Relaxed surfaces of Zr3NiP2 (Pnma)

Miller indices refer to the conventional cell with roughly a = 10.6 Å, b = 3.7 Å, c = 10.4 Å. A slab's termination, or an adsorbate's site, needn't be the most stable one. Unless it was free, the lattice is the bulk crystal's, which may come from another functional.

A (013) slab (20 Ni, 40 P and 60 Zr atoms), relaxed in r2SCAN:
120
Lattice="10.4993 0 0 0 15.1765 0 0 0 26.2959" pbc="T T F"
P 8.58 0.634 7.624
P 10.274 5.579 7.614
P 7.169 8.222 7.624
P 5.475 13.167 7.614
Ni 3.909 2.9 7.882
Zr 9.797 2.953 7.944
Zr 7.592 5.548 7.917
Ni 1.341 10.488 7.882
Zr 5.952 10.541 7.944
Zr 8.156 13.136 7.917
Zr 3.904 0.309 8.093
Zr 1.346 7.898 8.093
Zr 6.557 2.494 8.219
Zr 9.192 10.082 8.219
P 1.814 2.164 8.322
Ni 9.239 7.467 8.26
P 3.436 9.752 8.322
Ni 6.51 15.055 8.26
P 5.015 4.8 8.355
P 0.235 12.388 8.355
Zr 2.084 4.82 8.53
Zr 4.776 7.464 8.507
Zr 3.165 12.408 8.53
Zr 0.474 15.052 8.507
P 5.545 0.662 10.135
P 8.484 3.303 10.113
P 10.204 8.251 10.135
P 7.265 10.891 10.113
Ni 3.892 5.556 10.233
Ni 1.357 13.144 10.233
Zr 8.295 0.49 10.31
Zr 9.934 5.562 10.35
Zr 7.454 8.078 10.31
Zr 5.814 13.15 10.35
Zr 3.939 2.843 10.402
Zr 1.311 10.431 10.402
Zr 6.497 5.143 10.761
Zr 9.252 12.731 10.761
Zr 0.561 2.456 10.886
Ni 6.549 2.48 10.854
Zr 4.688 10.044 10.886
Ni 9.2 10.068 10.854
Zr 2.102 7.387 11.042
Zr 3.148 14.975 11.042
P 4.957 7.347 11.115
P 0.292 14.935 11.115
P 2.008 4.675 11.24
P 3.242 12.263 11.24
P 8.47 5.979 12.534
P 7.279 13.567 12.534
P 5.534 3.322 12.65
P 10.215 10.91 12.65
Zr 5.79 0.631 12.846
Ni 1.357 0.656 12.827
Zr 8.319 3.177 12.821
Ni 3.892 8.244 12.827
Zr 9.959 8.219 12.846
Zr 7.43 10.765 12.821
Zr 3.992 5.531 12.998
Zr 1.258 13.119 12.998
Zr 9.242 0.223 13.298
Zr 6.507 7.811 13.298
Zr 0.541 5.122 13.449
Zr 4.709 12.711 13.449
Zr 3.07 2.577 13.475
Ni 6.607 5.098 13.469
Zr 2.18 10.165 13.475
Ni 9.142 12.686 13.469
P 0.285 2.432 13.646
P 4.965 10.02 13.646
P 2.029 7.363 13.762
P 3.22 14.952 13.762
P 7.257 1.079 15.056
P 8.492 8.667 15.056
P 5.542 5.995 15.181
P 10.207 13.583 15.181
Zr 8.397 5.955 15.253
Zr 7.352 13.543 15.253
Ni 1.299 3.274 15.442
Zr 5.811 3.298 15.41
Ni 3.951 10.862 15.442
Zr 9.938 10.886 15.41
Zr 1.247 0.611 15.534
Zr 4.002 8.199 15.534
Zr 4.685 0.192 15.946
Zr 9.188 2.911 15.894
Zr 0.565 7.78 15.946
Zr 6.561 10.499 15.894
Zr 3.045 5.264 15.986
Zr 2.205 12.852 15.986
Ni 9.142 0.198 16.063
Ni 6.607 7.786 16.063
P 3.235 2.451 16.183
P 0.295 5.091 16.161
P 2.015 10.039 16.183
P 4.954 12.68 16.161
Zr 7.334 0.934 17.766
Zr 5.724 5.878 17.788
Zr 8.415 8.522 17.766
Zr 10.025 13.466 17.788
P 10.264 0.954 17.941
P 5.485 8.542 17.941
P 7.064 3.589 17.974
Ni 1.26 5.875 18.036
P 8.685 11.178 17.974
Ni 3.989 13.464 18.036
Zr 1.308 3.26 18.077
Zr 3.942 10.848 18.077
Zr 9.153 5.444 18.203
Zr 6.596 13.032 18.203
Zr 2.343 0.206 18.379
Zr 4.547 2.801 18.352
Ni 9.158 2.854 18.414
Zr 2.907 7.794 18.379
Zr 0.702 10.389 18.352
Ni 6.591 10.442 18.414
P 5.024 0.175 18.682
P 3.33 5.12 18.672
P 0.226 7.763 18.682
P 1.92 12.708 18.672

A (101) slab (8 Ni, 16 P and 24 Zr atoms), relaxed in r2SCAN:
48
Lattice="3.6741 0 0 0 14.801 0 0 0 29.7954" pbc="T T F"
Zr 0.919 4.523 7.73
Zr 2.756 1.264 8.291
Zr 0.919 7.707 9.024
P 2.756 13.567 9.053
Ni 2.756 3.727 9.191
P 2.756 5.951 9.308
P 0.919 2.498 9.679
Zr 0.919 11.584 9.772
P 2.756 9.53 9.92
Zr 0.919 0.007 10.702
Zr 0.919 4.931 10.97
Ni 0.919 9.259 11.165
Ni 2.756 12.881 11.177
Zr 2.756 2.344 11.637
Zr 2.756 7.326 11.814
P 0.919 12.614 12.342
Zr 2.756 10.611 12.579
P 2.756 4.804 12.914
Ni 0.919 3.61 13.331
P 0.919 1.331 13.449
P 0.919 8.67 13.377
Zr 2.756 14.205 13.618
Zr 0.919 6.065 14.419
Zr 2.756 2.776 14.916
Zr 0.919 11.836 14.879
Zr 2.756 8.547 15.377
Zr 0.919 0.407 16.177
P 2.756 13.28 16.347
P 2.756 5.942 16.418
Ni 2.756 11.002 16.464
P 0.919 9.808 16.882
Zr 0.919 4 17.216
P 2.756 1.998 17.453
Zr 0.919 7.286 17.981
Zr 0.919 12.268 18.158
Ni 0.919 1.731 18.619
Ni 2.756 5.353 18.63
Zr 2.756 9.681 18.826
Zr 2.756 14.604 19.093
P 0.919 5.082 19.875
Zr 2.756 3.028 20.023
P 2.756 12.114 20.116
P 0.919 8.661 20.487
Ni 0.919 10.885 20.604
P 0.919 1.045 20.742
Zr 2.756 6.905 20.772
Zr 0.919 13.348 21.504
Zr 2.756 10.089 22.065

A (212) slab (16 Ni, 32 P and 48 Zr atoms), relaxed in r2SCAN:
96
Lattice="12.7605 0 0 4.2314 12.0965 0 0 0 25.7653" pbc="T T F"
P 5.309 10.383 7.546
Zr 15.54 10.436 8.149
Ni 13.201 4.971 8.33
Ni 8.143 7.839 8.389
P 8.523 3.096 8.505
Zr 15.05 6.746 8.452
P 3.785 0.96 8.728
Zr 10.565 4.871 8.706
P 12.372 7.046 8.728
Zr 5.366 7.902 8.665
Zr 1.036 0.619 8.876
Zr 5.833 2.671 8.898
P 12.757 3.05 9.25
P 4.809 5.179 9.196
Zr 7.413 10.335 9.193
Zr 10.602 1.457 9.297
Zr 2.672 3.508 9.417
Zr 7.606 5.479 9.352
P 13.433 11.307 9.43
Ni 7.971 1.122 9.468
Zr 10.291 11.381 9.602
Ni 4.805 10.216 9.739
Zr 10.157 7.841 10.033
P 3.199 8.71 10.07
P 7.457 7.953 10.501
Zr 13.289 8.868 10.477
Ni 11.241 3.514 10.903
Zr 12.958 5.482 10.893
Ni 5.814 6.473 10.891
P 6.428 1.527 11.136
Zr 8.505 3.258 11.228
P 5.833 11.555 11.228
P 10.165 5.495 11.284
Zr 3.2 6.317 11.263
Zr 15.755 11.29 11.344
Zr 3.708 1.133 11.376
Zr 5.491 3.974 11.808
P 11.125 9.758 11.822
Zr 13.341 2.033 11.866
Zr 5.359 8.899 11.923
Zr 12.755 12.038 11.92
P 10.626 1.669 12.002
P 2.731 3.658 12.01
Ni 15.441 8.778 12.22
Zr 8.386 9.723 12.232
Ni 10.091 11.738 12.158
Zr 8.019 6.391 12.664
P 13.84 7.319 12.688
P 5.334 6.432 13.077
Zr 11.154 7.36 13.101
Zr 10.788 4.028 13.533
Ni 3.733 4.973 13.545
Ni 9.082 2.013 13.608
Zr 6.419 1.712 13.845
Zr 13.815 4.852 13.842
P 3.682 10.092 13.756
P 8.548 12.081 13.764
P 8.049 3.993 13.944
Zr 5.832 11.718 13.9
Zr 13.683 9.777 13.958
Zr 11.235 0.521 14.389
Zr 3.419 2.46 14.422
P 13.341 2.195 14.537
Zr 3.214 7.434 14.502
P 9.009 8.255 14.481
Zr 10.669 10.493 14.537
P 8.515 0.127 14.629
Ni 13.36 7.277 14.874
Zr 6.216 8.269 14.872
Ni 7.933 10.236 14.862
Zr 5.885 4.883 15.289
P 11.716 5.798 15.264
P 3.214 5.04 15.696
Zr 9.017 5.91 15.733
Ni 1.608 3.534 16.026
Zr 8.883 2.369 16.164
Ni 6.972 0.532 16.297
P 5.741 2.444 16.336
Zr 3.741 10.243 16.348
Zr 11.568 8.272 16.414
Zr 4.34 0.197 16.469
P 6.417 10.701 16.516
Zr 11.761 3.416 16.573
P 14.365 8.571 16.569
Zr 1.146 1.035 16.889
Zr 13.341 11.079 16.867
P 11.157 0.694 17.037
P 6.801 6.705 17.037
Zr 13.808 5.849 17.1
Zr 8.609 8.879 17.059
Zr 4.124 7.005 17.314
P 10.65 10.655 17.26
Ni 11.031 5.911 17.376
Ni 5.973 8.78 17.435
Zr 3.634 3.315 17.617
P 13.865 3.368 18.219

A (311) slab (20 Ni, 40 P and 60 Zr atoms), relaxed in r2SCAN:
120
Lattice="11.0605 0 0 3.6614 14.7756 0 0 0 27.6518" pbc="T T F"
Ni 5.882 11.663 7.843
P 4.629 9.842 7.975
Zr 5.879 14.218 8.073
Ni 11.783 3.728 8.405
P 4.752 4.714 8.425
Zr 3.195 2.621 8.585
Zr 2.278 5.913 8.601
Zr 5.154 7.319 8.554
P 12.742 11.962 8.647
P 0.702 1.592 8.778
P 7.723 12.432 8.787
P 7.615 0.987 8.867
Zr 13.655 14.418 8.868
Zr 10.19 7.962 9.045
Zr 13.191 9.399 9.074
Zr 9.3 3.033 9.234
Zr 7.064 9.904 9.329
Zr 10.069 11.245 9.254
P 10.858 5.434 9.424
Ni 11.269 13.584 9.398
Zr 8.725 14.77 9.513
P 7.663 7.378 9.632
Ni 6.594 5.399 9.821
Zr 4.282 11.952 9.834
Zr 6.209 2.898 9.914
Ni 4.607 9.326 10.181
P 3.379 7.502 10.5
Ni 10.612 1.376 10.759
Zr 2.033 0.249 10.944
P 3.807 2.179 11.026
Zr 1.118 3.561 10.998
Zr 3.954 4.939 10.991
P 11.323 9.495 10.968
Zr 8.937 5.552 11.242
Zr 12.564 11.999 11.313
P 10.098 13.264 11.267
P 14.313 14.029 11.434
Zr 8.12 0.628 11.538
Zr 11.965 6.941 11.458
Zr 5.888 7.514 11.717
Zr 8.738 8.852 11.733
P 5.825 10.367 11.739
Zr 7.582 12.353 11.768
P 9.647 3.011 11.907
Ni 10.109 11.141 11.885
P 6.456 4.921 12.076
Ni 5.43 2.968 12.409
Zr 3.28 9.585 12.456
Zr 5.141 0.411 12.634
Ni 3.324 6.971 12.681
P 2.179 5.094 13.023
P 10.042 7.026 13.328
Zr 4.592 12.484 13.31
Ni 13.136 13.701 13.263
Zr 10.971 1.154 13.481
Zr 2.719 2.524 13.498
P 6.319 14.478 13.469
Zr 7.714 3.114 13.738
Zr 11.43 9.481 13.723
P 8.932 10.827 13.723
Zr 10.746 4.492 13.914
P 13.189 11.555 13.929
Zr 10.691 12.901 13.929
Zr 4.68 5.082 14.154
Zr 7.489 6.452 14.171
P 4.742 7.904 14.182
P 8.418 0.58 14.324
Zr 6.469 9.898 14.342
Ni 8.985 8.681 14.389
P 5.22 2.513 14.629
Ni 4.075 0.636 14.97
Zr 2.258 7.195 15.018
Ni 1.969 4.638 15.243
Zr 7.78 12.797 15.196
P 0.943 2.685 15.575
P 8.813 4.595 15.745
Ni 12.012 11.241 15.766
Zr 1.511 0.092 15.935
Zr 3.479 10.029 15.883
P 5.236 12.015 15.913
Zr 13.383 13.53 15.919
Zr 10.34 6.978 16.114
Zr 6.495 0.665 16.193
P 7.808 8.353 16.218
Zr 9.556 10.383 16.338
Zr 9.523 2.054 16.41
P 12.023 9.118 16.384
P 3.593 5.427 16.626
Zr 3.445 2.667 16.661
Zr 6.281 4.046 16.653
Zr 5.366 7.357 16.708
P 10.798 12.887 16.684
Ni 7.847 6.231 16.893
P 4.02 0.105 17.152
Ni 6.453 13.056 17.47
Zr 1.19 4.708 17.738
Ni 0.805 2.207 17.83
Zr 6.778 10.43 17.818
P 10.796 0.229 18.02
Zr 2.336 7.611 18.139
P 7.601 2.172 18.227
Ni 10.852 8.798 18.254
Zr 3.996 12.478 18.323
Zr 9.159 4.573 18.418
Zr 12.052 11.136 18.397
Zr 8.93 12.983 18.577
Zr 11.931 14.419 18.607
P 10.845 6.619 18.785
Zr 8.466 7.964 18.784
P 6.697 6.015 18.874
P 3.337 9.95 18.864
P 9.379 10.42 19.005
Zr 2.245 0.287 19.098
Zr 5.121 1.693 19.051
Zr 4.204 4.985 19.066
P 2.648 2.892 19.226
Ni 6.676 3.878 19.247
Zr 5.182 8.164 19.579
P 6.431 12.539 19.677
Ni 5.178 10.719 19.808

A (201) slab (12 Ni, 24 P and 36 Zr atoms), relaxed in r2SCAN:
72
Lattice="3.6741 0 0 0 23.3576 0 0 0 28.0033" pbc="T T F"
Zr 0.919 3.477 7.831
Zr 2.756 5.919 7.846
P 0.919 12.618 7.813
Zr 0.919 0.005 7.928
Zr 0.919 15.231 8.002
P 2.756 8.656 8.079
P 2.756 17.295 8.388
Zr 0.919 19.279 8.443
Ni 2.756 1.738 8.506
Ni 0.919 7.636 8.63
P 2.756 21.337 8.602
Zr 0.919 10.3 9.222
Zr 2.756 12.976 9.62
P 0.919 5.546 9.779
Ni 0.919 21.592 9.83
P 0.919 1.859 9.932
Ni 2.756 15.649 9.86
Zr 2.756 3.73 10.595
Zr 2.756 7.447 10.606
P 0.919 14.668 10.639
Zr 2.756 0.031 10.658
Zr 0.919 17.43 10.775
P 2.756 10.759 11.151
Zr 2.756 20.109 11.219
P 0.919 21.905 12.139
Zr 0.919 12.578 12.329
Zr 2.756 15.148 12.539
Zr 0.919 1.662 12.617
Zr 0.919 9.233 12.55
Zr 0.919 5.482 12.669
P 2.756 17.916 12.771
P 2.756 7.398 13.341
P 2.756 3.645 13.419
Ni 2.756 10.992 13.413
Ni 0.919 16.847 13.427
Zr 0.919 19.573 13.921
Zr 2.756 22.302 14.082
Ni 2.756 1.671 14.577
Ni 0.919 7.526 14.591
P 0.919 14.874 14.585
P 0.919 11.121 14.663
P 0.919 0.602 15.232
Zr 2.756 13.036 15.334
Zr 2.756 16.856 15.386
Zr 0.919 3.37 15.464
Zr 2.756 9.285 15.453
Zr 2.756 5.941 15.674
P 2.756 19.971 15.865
Zr 0.919 21.767 16.784
P 0.919 7.759 16.853
Zr 2.756 1.088 17.228
Zr 0.919 18.487 17.346
P 2.756 3.85 17.365
Zr 0.919 11.071 17.397
Zr 0.919 14.788 17.409
Ni 0.919 2.869 18.143
P 2.756 16.659 18.072
P 2.756 12.972 18.224
Ni 2.756 20.284 18.174
Zr 0.919 5.542 18.384
Zr 2.756 8.218 18.782
Ni 2.756 10.882 19.374
P 0.919 20.539 19.401
Ni 0.919 16.781 19.497
P 0.919 1.223 19.615
Zr 2.756 22.597 19.56
P 0.919 9.863 19.925
Zr 2.756 3.287 20.001
Zr 2.756 18.513 20.076
P 2.756 5.9 20.191
Zr 0.919 12.6 20.158
Zr 2.756 15.041 20.172

A (100) slab (4 Ni, 8 P and 12 Zr atoms), relaxed in r2SCAN:
24
Lattice="3.6741 0 0 0 10.4324 0 0 0 24.5505" pbc="T T F"
Zr 2.756 3.287 7.661
P 0.919 5.023 7.979
Zr 0.919 0.732 8.311
Ni 2.756 9.236 8.28
Zr 2.756 6.447 9.236
P 0.919 8.415 9.223
P 2.756 1.975 9.928
Zr 0.919 3.91 10.417
Zr 2.756 9.727 10.756
Ni 0.919 1.221 10.892
P 2.756 5.284 11.761
Zr 0.919 7.33 11.8
P 0.919 0.068 12.789
Zr 2.756 2.114 12.751
Ni 2.756 6.437 13.659
Zr 0.919 4.511 13.795
Zr 2.756 9.127 14.133
P 0.919 7.191 14.623
Zr 0.919 1.231 15.315
P 2.756 3.198 15.328
Zr 2.756 5.949 16.24
Ni 0.919 4.02 16.271
P 2.756 10.239 16.572
Zr 0.919 8.503 16.89

A (211) slab (16 Ni, 32 P and 48 Zr atoms), relaxed in r2SCAN:
96
Lattice="11.0605 0 0 2.4409 12.5806 0 0 0 27.2752" pbc="T T F"
P 6.511 6.695 7.641
P 6.511 0.195 7.932
Ni 5.259 4.953 8.176
Zr 11.349 11.76 8.228
P 10.687 9.213 8.381
Ni 8.972 10.701 8.826
Zr 6.56 11.978 8.817
P 4.639 10.069 8.962
Zr 5.618 2.435 9.096
Zr 2.777 4.471 9.188
Zr 7.269 8.653 9.168
Zr 10.823 6.72 9.35
Zr 10.667 3.416 9.362
Zr 4.589 7.279 9.429
Zr 7.695 5.299 9.493
P 3.006 1.676 9.588
Zr 2.065 9.363 9.741
Ni 9.843 1.075 9.755
Zr 3.471 12.384 10.035
Ni 2.189 6.774 10.25
P 8.283 2.798 10.329
P 5.223 4.811 10.416
Zr 7.117 0.28 10.574
P 7.767 10.865 10.784
P 12.048 11.624 10.751
P 8.841 7.166 11.047
Zr 10.223 9.622 10.974
Ni 3.962 3.099 11.084
P 12.012 5.051 11.053
Zr 5.23 10.082 11.571
Zr 4.268 0.559 11.848
P 3.384 8.112 11.78
Ni 7.733 8.925 11.793
Zr 1.474 2.541 11.89
Zr 6.291 6.689 12.022
Zr 9.515 4.738 12.103
Zr 9.593 1.418 12.318
Zr 6.496 3.312 12.263
Zr 3.433 5.405 12.358
Zr 11.883 7.433 12.572
Ni 10.842 11.681 12.641
P 4.125 12.409 12.6
Zr 2.226 10.478 12.871
P 7.1 0.862 13.273
P 3.982 2.905 13.301
Ni 0.997 4.836 13.274
Zr 8.295 10.978 13.45
P 10.758 9.686 13.624
P 6.481 8.964 13.651
Zr 8.944 7.672 13.826
Ni 2.741 1.234 14.001
P 10.816 3.165 13.975
P 7.698 5.208 14.002
Zr 3.953 8.172 14.404
Ni 6.397 6.97 14.634
P 2.053 6.242 14.676
Zr 5.356 11.217 14.704
Zr 0.305 0.665 14.917
Zr 8.302 2.757 15.012
Zr 5.205 4.651 14.957
Zr 5.284 1.332 15.172
Zr 10.948 11.962 15.253
Zr 2.263 3.528 15.385
Zr 10.531 5.51 15.427
Ni 9.506 9.725 15.482
P 2.794 10.538 15.496
Zr 12.01 8.568 15.705
P 2.786 1.019 16.222
Ni 10.836 2.971 16.191
P 8.398 11.484 16.228
Zr 7.016 9.028 16.301
P 5.191 7.027 16.524
P 9.472 7.785 16.491
Zr 7.681 5.789 16.701
P 9.575 1.258 16.86
P 6.516 3.272 16.946
Ni 3.989 11.876 17.025
Zr 2.707 6.266 17.24
Ni 4.955 4.995 17.52
Zr 4.113 9.287 17.535
P 11.792 4.393 17.687
Zr 7.103 0.771 17.782
Zr 12.65 11.372 17.846
Zr 4.132 2.654 17.913
Zr 6.416 11.93 17.926
Zr 0.96 1.598 18.088
Zr 9.97 9.997 18.108
Zr 9.18 3.635 18.179
P 12.6 8.581 18.313
Ni 8.267 7.949 18.45
Zr 10.679 6.673 18.458
P 6.552 9.437 18.895
Zr 5.89 6.89 19.047
Ni 9.539 1.116 19.099
P 8.287 5.875 19.343
P 10.728 11.955 19.634

A (212) slab (16 Ni, 32 P and 48 Zr atoms), relaxed in r2SCAN:
96
Lattice="12.7605 0 0 4.2314 12.0965 0 0 0 25.0918" pbc="T T F"
P 5.274 6.579 7.599
Zr 11.334 7.434 7.882
Ni 9.037 2.024 7.97
Ni 3.867 4.911 7.992
Zr 10.795 3.904 8.075
P 4.328 0.146 8.157
Zr 6.384 1.893 8.328
P 16.341 10.34 8.328
P 8.174 4.088 8.386
Zr 13.961 4.923 8.374
Zr 5.84 11.796 8.546
Zr 13.767 9.811 8.64
P 8.487 0.137 8.922
P 13.398 2.186 8.912
Zr 11.168 0.647 9.047
Zr 3.423 2.51 9.035
Zr 10.616 10.62 8.984
Zr 3.309 7.473 9.087
Ni 7.981 10.264 9.09
Ni 13.446 7.303 9.19
Zr 6.479 8.114 9.199
P 9.264 8.35 9.151
Zr 5.961 4.939 9.654
P 11.816 5.765 9.766
P 3.245 4.968 10.155
Zr 9.124 5.899 10.165
Zr 8.703 2.573 10.537
Ni 7.04 0.581 10.631
Ni 1.594 3.491 10.572
P 6.45 10.604 10.749
Zr 4.28 0.244 10.899
P 5.864 2.528 10.853
Zr 11.739 3.357 10.908
P 14.317 8.629 10.93
Zr 11.549 8.313 11.028
Zr 3.718 10.282 11.003
Zr 1.287 0.988 11.493
Zr 13.331 11.156 11.531
P 11.257 0.692 11.647
Zr 13.938 5.954 11.576
P 7.007 6.773 11.573
Ni 5.752 8.685 11.637
Zr 8.558 9.113 11.644
P 10.639 10.807 11.708
Ni 11.253 5.8 11.903
Zr 4.258 6.618 11.969
Zr 3.776 3.418 12.327
P 9.635 4.327 12.358
P 13.836 3.457 12.734
Zr 6.935 4.365 12.765
Zr 6.453 1.166 13.123
Ni 12.219 1.984 13.189
P 12.214 7.092 13.445
P 4.303 9.073 13.384
Zr 6.385 10.767 13.448
P 3.704 1.011 13.519
Zr 9.533 1.83 13.515
Ni 9.191 11.196 13.455
Zr 9.424 6.796 13.599
Zr 14.372 8.724 13.561
Zr 11.224 9.598 14.089
Zr 16.154 11.567 14.063
Zr 11.733 4.426 14.184
P 4.847 5.256 14.239
Zr 6.431 7.539 14.193
P 13.386 11.251 14.162
P 8.492 9.276 14.343
Ni 9.117 4.293 14.519
Ni 3.671 7.203 14.461
Zr 2.008 5.21 14.555
Zr 1.587 1.885 14.927
P 7.466 2.816 14.937
P 11.655 2.018 15.325
Zr 4.75 2.845 15.437
Ni 10.025 0.481 15.902
P 5.678 11.53 15.941
Zr 8.463 11.766 15.893
Zr 7.402 0.311 16.005
Zr 12.303 7.137 16.045
Ni 6.962 9.617 16.002
Zr 7.288 5.274 16.056
Zr 4.327 9.26 16.108
P 10.073 5.597 16.18
P 14.985 7.646 16.17
Zr 9.103 8.084 16.546
Zr 13.936 10.069 16.452
Zr 9.51 2.86 16.718
P 2.537 3.696 16.705
Zr 4.327 5.891 16.764
P 11.362 9.54 16.764
P 6.383 7.638 16.935
Zr 12.677 3.879 17.017
Ni 6.844 2.872 17.1
Ni 14.435 5.759 17.122
Zr 12.137 0.349 17.21
P 5.437 1.204 17.493

A (102) slab (12 Ni, 24 P and 36 Zr atoms), relaxed in r2SCAN with the first 24 atoms held:
72
Lattice="3.6741 0 0 0 23.4473 0 0 0 28.334" pbc="T T F"
Zr 2.756 12.548 12.171
Zr 0.919 15.422 12.268
P 2.756 19.863 12.948
Zr 2.756 3.32 13.108
P 2.756 0.487 13.154
Zr 2.756 9.215 13.175
Zr 0.919 21.837 13.381
Zr 0.919 6.409 13.602
P 0.919 11.1 13.706
Ni 0.919 13.342 13.971
Zr 2.756 17.282 14.024
Ni 0.919 19.223 14.01
P 2.756 14.575 14.102
P 0.919 3.992 15.009
Zr 0.919 1.284 15.087
Ni 2.756 5.225 15.14
Ni 2.756 22.791 15.101
P 2.756 7.467 15.405
Zr 2.756 12.158 15.509
Zr 2.756 20.177 15.73
Zr 0.919 9.352 15.935
Zr 0.919 15.247 16.003
P 0.919 18.08 15.956
P 0.919 22.151 16.163
Zr 0.919 1.339 7.638
Zr 2.756 22.029 7.556
P 2.756 5.936 8.329
P 2.756 9.948 8.55
Zr 2.756 12.578 8.632
Zr 0.919 7.835 8.675
Zr 2.756 18.66 8.696
Zr 0.919 16.029 8.977
Ni 0.919 5.048 9.114
P 0.919 20.502 9.168
Ni 0.919 22.733 9.192
P 2.756 0.534 9.425
Zr 2.756 3.204 9.5
P 0.919 13.424 10.316
Ni 2.756 14.67 10.313
Zr 0.919 10.701 10.43
Ni 2.756 8.796 10.484
P 2.756 16.883 10.782
Zr 2.756 21.619 10.874
Zr 2.756 6.128 10.98
Zr 0.919 1.195 11.326
P 0.919 4.089 11.294
Zr 0.919 18.767 11.303
P 0.919 8.075 11.444
Zr 2.756 3.18 16.873
Zr 0.919 5.988 16.956
P 2.756 10.529 17.654
Zr 2.756 17.429 17.793
Zr 2.756 23.303 17.77
P 2.756 14.614 17.855
Zr 0.919 12.506 18.099
P 0.919 1.71 18.342
Zr 0.919 20.399 18.367
Zr 2.756 7.913 18.631
Ni 0.919 9.875 18.657
Ni 0.919 3.926 18.844
P 2.756 5.18 18.823
Zr 0.919 15.443 19.603
P 0.919 18.029 19.714
Ni 2.756 13.54 19.89
Ni 2.756 19.258 19.904
P 2.756 21.557 19.878
Zr 2.756 2.529 20.134
Zr 2.756 10.813 20.42
Zr 0.919 23.364 20.364
Zr 0.919 6.064 20.477
P 0.919 8.671 20.536
P 0.919 12.753 20.778

A (001) slab (4 Ni, 8 P and 12 Zr atoms), relaxed in r2SCAN:
24
Lattice="3.6741 0 0 0 10.4993 0 0 0 24.4822" pbc="T T F"
P 0.919 5.631 7.626
Zr 0.919 8.531 7.746
Ni 2.756 6.656 8.239
Zr 2.756 0.419 8.619
Zr 2.756 4.016 8.829
P 2.756 8.456 9.709
P 0.919 1.924 9.779
Zr 0.919 6.488 10.238
Ni 0.919 3.868 10.771
Zr 0.919 9.922 11.024
P 2.756 4.912 11.453
Zr 2.756 2.169 11.85
Zr 2.756 7.418 12.632
P 2.756 10.161 13.029
Zr 0.919 4.672 13.458
Ni 0.919 9.118 13.712
Zr 0.919 1.238 14.244
P 0.919 7.174 14.703
P 2.756 3.206 14.773
Zr 2.756 9.266 15.653
Zr 2.756 5.668 15.863
Ni 2.756 1.406 16.243
Zr 0.919 3.281 16.736
P 0.919 0.381 16.856

A (203) slab (16 Ni, 32 P and 48 Zr atoms), relaxed in r2SCAN with the first 40 atoms held:
96
Lattice="3.6741 0 0 0 37.7817 0 0 0 27.9946" pbc="T T F"
Zr 2.756 23.246 11.689
Zr 0.919 26.373 11.797
Ni 0.919 6.804 12.227
P 0.919 15.081 12.202
Ni 2.756 16.32 12.18
P 2.756 18.578 12.166
Zr 2.756 4.88 12.481
Zr 0.919 20.514 12.459
Zr 0.919 12.404 12.614
Zr 2.756 34.551 12.636
Ni 0.919 0.963 12.915
P 2.756 2.203 12.893
Ni 2.756 10.479 12.869
P 0.919 36.488 12.93
Zr 2.756 28.693 13.298
Zr 0.919 31.819 13.407
P 2.756 25.888 13.695
Zr 2.756 7.964 13.816
Zr 0.919 17.331 13.867
P 0.919 9.976 14.001
P 2.756 21.822 13.993
Zr 2.756 14.467 14.127
Zr 0.919 23.834 14.179
P 0.919 5.91 14.3
Zr 2.756 37.761 14.588
Zr 0.919 3.105 14.696
Ni 0.919 21.319 15.126
P 0.919 29.595 15.101
Ni 2.756 30.835 15.079
P 2.756 33.092 15.065
Zr 2.756 19.395 15.38
Zr 0.919 35.028 15.358
Zr 2.756 11.284 15.535
Zr 0.919 26.918 15.514
P 0.919 13.22 15.829
Ni 0.919 15.478 15.814
P 2.756 16.717 15.792
Ni 2.756 24.994 15.768
Zr 2.756 5.426 16.197
Zr 0.919 8.552 16.306
Zr 2.756 37.331 7.713
Zr 0.919 2.864 7.774
P 2.756 34.703 7.981
P 2.756 30.601 8.247
Zr 0.919 32.565 8.356
Ni 2.756 1.831 9.081
Ni 0.919 29.923 9.22
P 0.919 0.52 9.314
P 2.756 4.028 9.595
Zr 0.919 5.791 9.78
Zr 2.756 28.064 9.753
Zr 0.919 35.643 9.787
Zr 2.756 20.091 9.94
Ni 0.919 24.237 9.998
P 2.756 25.475 10.011
Ni 2.756 33.712 9.986
P 0.919 21.979 10.219
Zr 0.919 17.478 10.533
Zr 2.756 14.097 10.609
P 2.756 11.454 10.842
Zr 2.756 31.169 10.879
Zr 0.919 2.724 11.012
P 2.756 7.361 11.05
P 0.919 33.18 11.075
Zr 2.756 37.748 11.216
Zr 0.919 9.397 11.261
P 0.919 29.127 11.378
P 2.756 2.587 16.599
Zr 2.756 22.397 16.729
Zr 0.919 31.829 16.786
P 0.919 24.434 16.943
P 2.756 36.381 16.93
Zr 2.756 29.072 16.981
Zr 0.919 0.592 17.149
P 0.919 20.337 17.151
Zr 0.919 17.696 17.39
Zr 2.756 14.352 17.469
P 2.756 9.844 17.873
P 0.919 6.338 18.003
Ni 0.919 35.799 17.989
Ni 2.756 7.612 18.082
Zr 0.919 11.749 18.102
Zr 2.756 25.997 18.216
Zr 2.756 33.912 18.245
Zr 0.919 3.674 18.263
P 0.919 27.76 18.383
P 2.756 31.254 18.687
Ni 2.756 1.88 18.869
Ni 0.919 29.95 18.918
Zr 0.919 8.488 19.638
Zr 2.756 36.958 19.658
P 0.919 1.109 19.766
Zr 2.756 5.755 19.879
P 0.919 34.858 20.032
Zr 2.756 28.899 20.214
Zr 0.919 32.221 20.291
